Relaxed structures: Cmc21 Cs2Se3(010) on R-3m CuAlO2(01-12)

1 cell of Cs2Se3(010) on 4 of CuAlO2(01-12), with [100] along [4-1-3-1]; the film is strained by +3.6% and −1.0% in the plane and −1.0% along its normal. The learned potential PET-MAD placed the film on the substrate, for up to three pairs of terminations. DFT then relaxed up to 6 Å on each side of the interface, with the rest of the substrate held and the rest of the film rigid, and the same atoms of each slab alone.

The interface (32 Al, 16 Cs, 32 Cu, 64 O and 24 Se atoms), relaxed in r2SCAN+rVV10:
168
Lattice="5.6686 5.8806 0 -5.6686 5.8806 0 0 0 56" pbc="T T F"
O -1.418 2.818 7.59
O 1.416 2.818 7.59
O -1.418 8.699 7.59
O 1.416 8.699 7.59
Cu -4.251 6.912 8.078
Cu -1.417 6.912 8.078
Cu 1.417 6.912 8.078
Cu 4.252 6.912 8.078
Al -2.835 3.791 8.155
Al -0.001 3.791 8.155
Al 2.834 3.791 8.155
Al -0.001 9.671 8.155
O -4.252 5.087 8.5
O -1.418 5.087 8.5
O 1.416 5.087 8.5
O 4.251 5.087 8.5
O -2.835 3.541 9.988
O -0.001 3.541 9.988
O 2.833 3.541 9.988
O -0.001 9.421 9.988
Al -4.253 4.711 10.43
Al -1.418 4.711 10.43
Al 1.416 4.711 10.43
Al 4.25 4.711 10.43
Cu 0.001 1.752 10.46
Cu -2.833 7.633 10.46
Cu 0.001 7.633 10.46
Cu 2.835 7.633 10.46
O -2.835 5.853 10.937
O 0 5.853 10.937
O 2.834 5.853 10.937
O 0 11.734 10.937
O -1.417 4.255 12.286
O 1.417 4.255 12.286
O -1.417 10.135 12.286
O 1.417 10.135 12.286
Cu -1.417 2.466 12.795
Cu 1.417 2.466 12.795
Al -2.834 5.406 12.795
Al 0 5.406 12.795
Al 2.834 5.406 12.795
Cu -1.417 8.346 12.795
Cu 1.417 8.346 12.795
Al 0 11.286 12.795
O -4.252 6.558 13.313
O -1.417 6.558 13.313
O 1.417 6.558 13.313
O 4.252 6.558 13.313
O -2.834 4.937 14.635
O 0 4.937 14.635
O 2.834 4.937 14.635
O 0 10.818 14.635
Cu -2.834 3.149 15.153
Cu 0 3.148 15.153
Cu 2.834 3.148 15.153
Al -4.252 6.089 15.153
Al -1.417 6.089 15.153
Al 1.417 6.089 15.153
Al 4.252 6.089 15.153
Cu 0 9.029 15.153
O 0 1.36 15.671
O -2.834 7.241 15.671
O 0 7.241 15.671
O 2.834 7.241 15.671
O -4.252 5.62 16.992
O -1.417 5.62 16.992
O 1.417 5.62 16.992
O 4.252 5.62 16.992
Al 0 0.891 17.511
Cu -1.417 3.832 17.511
Cu 1.417 3.832 17.511
Al -2.834 6.772 17.511
Al 0 6.772 17.511
Al 2.834 6.772 17.511
Cu -1.417 9.712 17.511
Cu 1.417 9.712 17.511
O -1.417 2.043 18.029
O 1.417 2.043 18.029
O -1.417 7.924 18.029
O 1.417 7.924 18.029
O 0 0.422 19.35
O -2.834 6.303 19.35
O 0 6.303 19.35
O 2.834 6.303 19.35
Al -1.417 1.574 19.868
Al 1.417 1.574 19.868
Cu -2.834 4.515 19.868
Cu 0 4.515 19.868
Cu 2.834 4.515 19.868
Al -1.417 7.455 19.868
Al 1.417 7.455 19.868
Cu 0 10.395 19.868
O 0 2.727 20.383
O -2.834 8.613 20.391
O -0.001 8.607 20.381
O 2.833 8.604 20.374
O -4.248 7.004 21.721
O -1.42 7.006 21.72
O 1.413 6.989 21.722
O 4.253 6.993 21.718
Al 0.01 2.262 22.238
Cu -4.25 5.224 22.186
Cu -1.426 5.223 22.187
Cu 1.41 5.201 22.227
Cu 4.265 5.211 22.222
Al -0.013 8.142 22.231
Al 2.835 8.129 22.209
Al -2.834 8.166 22.258
O -1.428 3.433 22.662
O 1.404 3.418 22.743
O -1.399 9.313 22.733
O 1.421 9.312 22.652
O -0.047 1.844 24.126
O -2.811 7.725 24.107
O 0.025 7.734 24.139
O 2.829 7.747 24.131
Al 1.411 9.027 24.443
Al -1.41 3.147 24.467
Cu -0.023 5.901 24.511
Cu 2.843 5.913 24.486
Cu 0.001 0.026 24.609
Al 1.415 3.051 24.641
Cu -2.827 5.911 24.565
Al -1.422 8.996 24.616
O -2.835 4.107 25.069
O -0.029 4.134 25.09
O 2.821 4.166 25.057
O 0.041 9.994 25.121
Se 1.491 1.776 27.003
Se -1.81 7.749 27.199
Cs 1.36 5.28 27.656
Cs -3.665 4.266 27.793
Se -1.342 9.243 28.973
Se -1.337 2.4 29.847
Se -1.152 4.688 30.468
Se 2.132 7.617 30.46
Cs -4.769 5.429 31.129
Cs 2.193 4.113 31.651
Cs -0.466 7.088 33.096
Cs -1.733 2.501 33.38
Se -3.947 7.514 34.157
Se -0.89 10.681 34.169
Se -4.269 5.208 34.688
Se 1.393 5.205 35.535
Se -0.898 4.797 36.05
Se 1.722 7.508 36.066
Cs -1.73 8.383 36.843
Cs -0.464 1.205 37.124
Cs -3.3 4.148 38.779
Cs 1.101 5.441 39.063
Se -1.113 10.454 39.84
Se -3.724 7.741 39.852
Se -1.435 8.148 40.371
Se -1.441 2.265 41.218
Se -1.113 4.567 41.75
Se 1.937 7.737 41.733
Cs -4.564 5.442 42.526
Cs 2.371 4.145 42.807
Cs -0.442 7.058 44.452
Cs -1.751 2.521 44.714
Se -3.927 7.521 45.559
Se -0.912 10.673 45.615
Se -4.274 5.212 46.091
Se 1.361 5.168 46.961
Se -0.945 4.801 47.415
Se 1.715 7.476 47.418
Cs -1.616 8.248 48.226
Cs -0.58 1.362 48.344

The strained slab of Cmc21 Cs2Se3(010) alone (16 Cs and 24 Se atoms), relaxed in r2SCAN+rVV10:
40
Lattice="5.6686 5.8806 0 -5.6686 5.8806 0 0 0 34.56" pbc="T T F"
Cs -3.395 4.288 6.94
Cs 1.187 5.293 7.044
Se -3.789 7.746 7.827
Se -1.128 10.418 7.792
Se -1.476 8.11 8.271
Se -1.425 2.254 9.166
Se 1.932 7.726 9.628
Se -1.1 4.558 9.707
Cs -4.6 5.437 10.508
Cs 2.398 4.098 10.768
Cs -0.473 7.064 12.42
Cs -1.741 2.476 12.704
Se -3.955 7.489 13.482
Se -0.898 10.657 13.493
Se -4.277 5.183 14.012
Se 1.385 5.181 14.86
Se -0.906 4.772 15.374
Se 1.714 7.483 15.391
Cs -1.738 8.358 16.167
Cs -0.472 1.18 16.448
Cs -3.308 4.123 18.103
Cs 1.093 5.417 18.387
Se -3.732 7.717 19.176
Se -1.121 10.429 19.165
Se -1.443 8.124 19.696
Se -1.449 2.24 20.543
Se -1.12 4.543 21.074
Se 1.929 7.713 21.058
Cs -4.572 5.418 21.851
Cs 2.363 4.12 22.132
Cs -0.45 7.034 23.776
Cs -1.759 2.496 24.038
Se -3.935 7.497 24.884
Se -0.92 10.648 24.939
Se -4.282 5.188 25.415
Se 1.353 5.143 26.286
Se -0.953 4.776 26.739
Se 1.707 7.452 26.742
Cs -1.624 8.223 27.551
Cs -0.588 1.338 27.669
